Relaxed crystal structures

SrPrCoO4 (I4mm), relaxed in r2SCAN+U:
{"group": "I4mm", "cell": {"a": 3.782, "c": 12.265}, "sites": [["Sr", "2a", 0, 0, 0], ["Pr", "2a", 0, 0, 0.2795], ["Co", "2a", 0, 0, 0.6361], ["O", "2a", 0, 0, 0.4755], ["O", "2a", 0, 0, 0.7996], ["O", "4b", 0, 0.5, 0.1478]]}

BaSm2CoO5 (Imm2), relaxed in r2SCAN+U:
{"group": "Imm2", "cell": {"a": 3.772, "b": 11.756, "c": 5.906}, "sites": [["Ba", "2a", 0, 0, 0.993], ["Sm", "4d", 0, 0.2031, 0.5079], ["Co", "2b", 0, 0.5, 0.9843], ["O", "2a", 0, 0, 0.5268], ["O", "4d", 0, 0.3471, 0.2436], ["O", "4d", 0, 0.3567, 0.7583]]}

BaSm2CoO5 (Imm2), relaxed in HSE06:
{"group": "Imm2", "cell": {"a": 3.761, "b": 11.746, "c": 5.9}, "sites": [["Ba", "2a", 0, 0, 0.993], ["Sm", "4d", 0, 0.2028, 0.5088], ["Co", "2b", 0, 0.5, 0.983], ["O", "2a", 0, 0, 0.5294], ["O", "4d", 0, 0.3459, 0.2434], ["O", "4d", 0, 0.3575, 0.758]]}
